Relaxed structures from a DFT study of the aqueous equilibrium [Mg(NH2OH)(H2O)5]²⁺ ⇌ [Mg(NH2OH)(OH)(H2O)4]⁺ + H⁺; ligand, in any protonation state: hydroxylamine

They can include metastable forms and fragments. Learned potentials proposed many of the starting structures.

A dissolved species (13 H, 1 Mg, 1 N and 6 O atoms, charge +2, singlet), relaxed in B3LYP-D4 in a continuum of water:
21
pbc="F F F"
Mg 0.163 -0.316 0.016
N -1.316 2.04 -1.014
O -0.988 0.722 -1.282
H -0.998 2.668 -1.768
H -0.878 2.358 -0.13
O 0.328 1.401 1.239
O 0.034 -2.041 -1.156
O 1.379 -1.362 1.368
O -1.509 -0.898 1.141
O 1.921 0.254 -0.967
H 1.874 0.561 -1.886
H -1.483 -1.691 1.698
H 1.184 1.846 1.348
H -0.822 -2.487 -1.251
H 1.422 -1.075 2.294
H 1.348 -2.331 1.395
H 0.425 -2.033 -2.044
H -2.336 2.164 -0.922
H -2.381 -0.902 0.715
H -0.09 1.411 2.115
H 2.724 -0.287 -0.908

A dissolved species (11 H, 1 Mg, 1 N and 5 O atoms, charge +2, singlet), relaxed in B3LYP-D4 in a continuum of water:
18
pbc="F F F"
Mg -0.308 0.19 0.204
N 2.27 -1.208 0.033
O 1.309 -0.705 0.891
H 3.194 -0.789 0.221
H 2.028 -1.012 -0.956
O 0.351 -0.022 -1.762
O -0.924 0.443 2.151
O -0.39 2.192 -0.066
O -1.952 -0.897 -0.264
H -1.806 0.776 2.38
H -2.285 -1.064 -1.159
H -0.654 2.84 0.606
H 0.655 0.74 -2.282
H -0.097 -0.612 -2.389
H -2.682 -1.076 0.348
H -0.368 2.659 -0.916
H -0.708 -0.224 2.823
H 2.368 -2.23 0.138

A dissolved species (13 H, 1 Mg, 1 N and 6 O atoms, charge +2, singlet), relaxed in B3LYP-D4 in a continuum of water:
21
pbc="F F F"
Mg 0.129 0.038 -0.196
N -1.622 0.685 0.973
O -1.992 -0.178 2.047
H -1.478 1.609 1.394
H -2.459 0.778 0.387
O -1.119 -1.029 -1.477
O 0.178 -1.647 1.068
O -0.037 1.735 -1.375
O 1.365 1.074 1.127
O 1.769 -0.653 -1.268
H -1.343 -0.908 1.989
H -2.026 -0.742 -1.67
H -0.762 -1.355 -2.318
H 0.916 -1.78 1.684
H -0.04 -2.525 0.714
H -0.206 1.669 -2.328
H 0.565 2.487 -1.262
H 1.14 1.173 2.066
H 2.321 0.912 1.102
H 2.376 -1.304 -0.881
H 2.325 -0.04 -1.776

A dissolved species (13 H, 1 Mg, 1 N and 6 O atoms, charge +2, singlet), relaxed in B3LYP-D4 in a continuum of water:
21
pbc="F F F"
Mg 0.184 0.01 0.306
N -0.188 -0.597 -2.532
O 0.767 -0.603 -1.531
H -0.706 -1.49 -2.575
H -0.882 0.157 -2.381
O -0.25 0.663 2.247
O 1.566 1.585 0.264
O -1.389 -1.385 0.383
O 1.49 -1.384 1.149
O -1.235 1.292 -0.602
H 0.244 -0.449 -3.457
H -0.863 0.15 2.797
H -0.474 1.593 2.405
H 2.206 1.598 -0.466
H 2.071 1.819 1.058
H -2.248 -1.151 0.767
H -1.195 -2.279 0.706
H 1.987 -1.17 1.954
H 2.114 -1.847 0.568
H -1.025 2.235 -0.692
H -2.176 1.252 -0.368

A dissolved species (13 H, 1 Mg, 1 N and 6 O atoms, charge +2, singlet), relaxed in B3LYP-D4 in a continuum of water:
21
pbc="F F F"
Mg -0.352 -0.295 -0.196
N 2.212 1.086 0.89
O 0.937 1.33 0.303
H 2.193 1.481 1.836
H 2.901 1.612 0.343
O 1.311 -1.404 0.374
O -1.818 1.098 -0.649
O 0.266 -0.192 -2.183
O -1.454 -1.962 -0.745
O -1.126 -0.448 1.73
H 1.949 -0.716 0.703
H 0.711 2.276 0.342
H 1.226 -2.062 1.081
H -1.834 1.526 -1.519
H -2.092 1.777 -0.012
H 0.666 -0.975 -2.594
H 0.817 0.558 -2.46
H -1.936 -1.977 -1.587
H -2.039 -2.388 -0.098
H -1.987 -0.059 1.951
H -0.552 -0.268 2.492

A dissolved species with 12 outer waters (37 H, 1 Mg, 1 N and 18 O atoms, charge +2, singlet), relaxed in B3LYP-D4 in a continuum of water:
57
pbc="F F F"
Mg -0.695 -0.037 -0.617
N -2.277 0.869 0.647
O -2.554 0.074 1.808
H -2.047 1.806 1.008
H -3.172 0.971 0.157
O -2.122 -0.915 -1.878
O -0.885 -1.704 0.644
O -0.661 1.593 -1.874
O 0.742 0.816 0.693
O 0.923 -0.994 -1.636
H -2.128 -0.787 1.586
H -2.324 -1.84 -1.628
H -1.875 -0.976 -2.831
H -0.169 -1.922 1.294
H -1.184 -2.535 0.206
H -0.269 1.44 -2.772
H -0.216 2.381 -1.487
H 0.487 0.768 1.654
H 1.6 0.345 0.634
H 1.682 -1.141 -1.016
H 1.272 -0.46 -2.368
O -1.45 3.652 1.648
H -0.745 3.714 0.955
H -2.011 4.432 1.524
O 2.678 -1.155 0.414
H 3.637 -1.26 0.501
H 2.264 -1.562 1.215
O 1.324 -3.959 4.292
H 0.865 -4.769 4.018
H 2.243 -4.236 4.434
O -1.151 -1.376 -4.418
H -1.698 -1.65 -5.17
H -0.692 -2.187 -4.095
O 0.265 0.976 -4.342
H -0.171 0.099 -4.463
H 1.215 0.807 -4.437
O 0.525 3.408 -0.203
H 1.307 3.999 -0.31
H 0.844 2.567 0.195
O -0.103 0.552 3.242
H -0.086 1.459 3.637
H -1.037 0.41 2.982
O -1.863 -3.592 -1.033
H -2.311 -4.441 -0.902
H -1.171 -3.735 -1.722
O 0.104 -3.309 -2.92
H 0.528 -2.567 -2.426
H 0.822 -3.906 -3.179
O 1.087 -1.917 2.476
H 1.17 -2.647 3.135
H 0.816 -1.115 2.968
O -0.269 3.156 4.066
H 0.567 3.643 4.12
H -0.682 3.443 3.213
O 2.624 5.163 -0.553
H 3.22 5.228 0.21
H 3.204 4.923 -1.293

A dissolved species with 12 outer waters (37 H, 1 Mg, 1 N and 18 O atoms, charge +2, singlet), relaxed in B3LYP-D4 in a continuum of water:
57
pbc="F F F"
Mg 0.001 -0.688 0.451
N -1.654 1.705 -0.214
O -1.055 0.601 -0.817
H -1.485 2.563 -0.778
H -1.219 1.84 0.72
O 0.183 0.942 1.741
O -0.482 -2.271 -0.842
O 1.111 -1.912 1.659
O -1.796 -1.165 1.539
O 1.78 -0.28 -0.636
H 1.651 0.362 -1.371
H -1.931 -2.119 1.645
H 0.982 1.544 1.77
H -1.252 -2.082 -1.423
H 1.046 -1.964 2.644
H 1.551 -2.736 1.337
H 0.252 -2.582 -1.412
H -2.666 1.534 -0.088
H -2.636 -0.82 1.132
H -0.143 0.825 2.656
H 2.592 0.002 -0.149
O -2.711 -1.115 -2.011
H -2.924 -0.971 -2.96
H -2.13 -0.361 -1.727
O 0.869 -1.866 4.378
H 0.529 -2.689 4.76
H 0.108 -1.238 4.4
O 2.053 -2.756 -1.822
H 2.503 -2.807 -2.677
H 2.143 -1.825 -1.509
O -0.345 3.782 -1.736
H 0.095 3.07 -2.257
H -0.674 4.424 -2.383
O 2.38 -4.074 0.571
H 1.841 -4.879 0.576
H 2.333 -3.739 -0.355
O 0.733 1.402 -2.581
H 0.613 1.029 -3.467
H -0.03 1.062 -2.028
O -1.139 -0.047 3.976
H -1.599 -0.472 3.216
H -1.83 0.304 4.557
O 1.72 4.539 -0.052
H 0.956 4.332 -0.642
H 1.467 5.349 0.415
O -3.924 -0.129 0.244
H -3.776 -0.563 -0.629
H -4.836 -0.333 0.501
O -3.385 -0.796 -4.69
H -3.719 0.088 -4.908
H -2.645 -0.933 -5.302
O 2.298 2.532 1.745
H 2.123 3.239 1.077
H 2.987 1.952 1.358
O 3.999 0.534 0.738
H 4.29 -0.067 1.443
H 4.796 0.721 0.217

A dissolved species (12 H, 1 Mg, 1 N and 6 O atoms, charge +1, singlet), relaxed in B3LYP-D4 in a continuum of water:
20
pbc="F F F"
Mg 0.036 -0.222 0.008
N -0.239 1.975 0.282
O 0.04 2.253 1.656
H 0.4 2.556 -0.27
H -1.178 2.341 0.094
O 2.07 0.11 -0.488
O -2.067 -0.474 0.174
O 0.167 -2.313 -0.26
O -0.293 -0.073 -2.072
O 0.486 -0.239 1.949
H 0.693 -2.808 0.387
H -1.191 0.129 -2.378
H -2.392 -1.381 0.292
H 2.708 0.008 0.236
H -0.12 -0.695 2.547
H 2.472 -0.334 -1.25
H 0.414 -2.672 -1.126
H 0.296 0.475 -2.614
H -2.541 0.055 0.835
H 0.24 1.311 1.999

A dissolved species (12 H, 1 Mg, 1 N and 6 O atoms, charge +1, singlet), relaxed in B3LYP-D4 in a continuum of water:
20
pbc="F F F"
Mg 0.189 -0.215 0.034
N -1.843 1.491 -1.061
O -1.512 0.101 -0.976
H -2.764 1.626 -0.629
H -1.97 1.728 -2.051
O 1.908 -0.617 1.189
O 0.375 1.876 0.176
O 0.029 -2.278 -0.354
O -0.792 -0.342 1.917
O 1.536 -0.13 -1.616
H 1.324 -0.677 -2.389
H -1.762 -0.341 1.885
H -0.539 2.03 -0.285
H 0.397 -2.914 0.279
H 2.774 -0.507 0.765
H -0.556 -1.031 2.557
H -0.846 -2.624 -0.59
H 1.998 -0.222 2.071
H 1.732 0.75 -1.972
H 0.322 2.295 1.048

A dissolved species (10 H, 1 Mg, 1 N and 5 O atoms, charge +1, singlet), relaxed in B3LYP-D4 in a continuum of water:
17
pbc="F F F"
Mg 0.205 0.126 -0.216
N -1.191 -1.459 1.655
O -0.369 -0.331 1.656
H -0.793 -2.211 2.237
H -2.127 -1.241 2.023
O 1.171 1.776 0.656
O -0.731 1.451 -1.48
O 2.057 -0.378 -0.942
O -0.697 -1.488 -0.907
H -1.259 -1.778 0.636
H 1.521 2.495 0.108
H 0.759 2.207 1.422
H -1.491 1.199 -2.027
H -0.813 2.403 -1.314
H 2.221 -1.241 -1.351
H 2.897 -0.094 -0.549
H -1.359 -1.437 -1.608

A dissolved species (12 H, 1 Mg, 1 N and 6 O atoms, charge +1, singlet), relaxed in B3LYP-D4 in a continuum of water:
20
pbc="F F F"
Mg 0.036 -0.167 0.024
N -0.364 2 0.345
O -0.08 2.271 1.719
H 0.204 2.651 -0.206
H -1.338 2.279 0.187
O 1.947 0.361 -0.742
O -1.983 -0.611 0.48
O 0.542 -2.183 -0.362
O -0.648 0.004 -1.964
O 0.492 -0.205 1.962
H 0.097 -2.655 -1.083
H 0.003 0.039 -2.682
H -2.155 -1.064 1.321
H 2.588 -0.356 -0.869
H 1.406 -0.4 2.204
H 2.442 1.072 -0.304
H 0.536 -2.794 0.392
H -1.369 -0.556 -2.293
H -2.57 -1.033 -0.166
H 0.214 1.346 2.035

A dissolved species (10 H, 1 Mg, 1 N and 5 O atoms, charge +1, singlet), relaxed in B3LYP-D4 in a continuum of water:
17
pbc="F F F"
Mg -0.16 0.021 0.256
N 1.272 -0.573 -1.282
O 2.242 -1.421 -0.669
H 0.869 -1.1 -2.065
H 1.785 0.207 -1.708
O -1.829 -1.144 0.314
O 0.055 1.758 1.31
O 0.881 -1.113 1.474
O -1.196 1.191 -1.132
H -0.804 2.02 -1.451
H 0.416 1.779 2.21
H 1.314 -0.734 2.25
H -1.96 -1.857 0.958
H -0.494 2.551 1.212
H 1.898 -1.432 0.289
H -1.588 0.773 -1.916
H -2.702 -0.927 -0.049

A dissolved species (10 H, 1 Mg, 1 N and 5 O atoms, charge +1, singlet), relaxed in B3LYP-D4 in a continuum of water:
17
pbc="F F F"
Mg -0.245 0.026 -0.15
N 1.595 0.928 1.823
O 0.686 1.44 0.841
H 1.36 1.363 2.722
H 2.533 1.271 1.59
O -1.207 1.451 -1.312
O 0.535 -0.854 -1.814
O -2.075 -0.713 0.348
O 0.669 -1.351 1.104
H 1.238 -0.627 1.578
H -2.214 -1.58 0.759
H 0.274 -0.641 -2.724
H -0.762 2.292 -1.501
H 0.933 -1.738 -1.837
H -1.685 1.216 -2.124
H -2.915 -0.461 -0.067
H 1.281 -2.021 0.766

A dissolved species with 12 outer waters (36 H, 1 Mg, 1 N and 18 O atoms, charge +1, singlet), relaxed in B3LYP-D4 in a continuum of water:
56
pbc="F F F"
Mg 0.905 -0.06 0.246
N 0.775 2.128 0.762
O 1.334 2.301 2.067
H 1.289 2.761 0.142
H -0.183 2.488 0.804
O 2.801 0.337 -0.708
O -0.988 -0.384 1.028
O 1.054 -2.118 -0.176
O 0.105 0.378 -1.679
O 1.849 -0.175 2.049
H 1.965 -2.477 -0.046
H -0.86 0.59 -1.763
H -1.703 -0.815 0.507
H 3.521 0.235 -0.049
H 1.431 -0.718 2.73
H 3.025 -0.327 -1.413
H 0.841 -2.319 -1.112
H 0.598 1.119 -2.104
H -1.448 0.372 1.474
H 1.614 1.338 2.279
O 4.284 -0.645 1.426
H 4.934 -0.409 2.104
H 3.354 -0.48 1.82
O 3.425 -1.631 -2.494
H 3.606 -2.237 -1.744
H 2.518 -1.862 -2.787
O -2.545 0.874 -1.814
H -2.973 0.876 -2.683
H -2.919 0.097 -1.316
O -2.619 3.111 -0.216
H -2.593 2.353 -0.848
H -1.838 3.643 -0.428
O 3.697 -2.879 0.017
H 4.055 -2.164 0.602
H 4.019 -3.718 0.377
O -4.511 -0.104 1.977
H -5.335 0.388 1.843
H -3.821 0.586 2.124
O 1.891 2.339 -2.415
H 2.46 1.795 -1.827
H 2.312 2.296 -3.287
O -2.411 1.666 2.106
H -2.475 2.267 1.324
H -1.875 2.148 2.781
O -3.286 -1.164 -0.246
H -3.59 -2.059 -0.523
H -3.857 -0.872 0.506
O 0.685 -1.989 -2.931
H 0.065 -2.327 -3.594
H 0.365 -1.093 -2.669
O -0.685 2.991 3.787
H -0.536 2.562 4.643
H 0.105 2.756 3.239
O -4.107 -3.68 -1.03
H -3.422 -4.351 -0.883
H -4.301 -3.736 -1.979
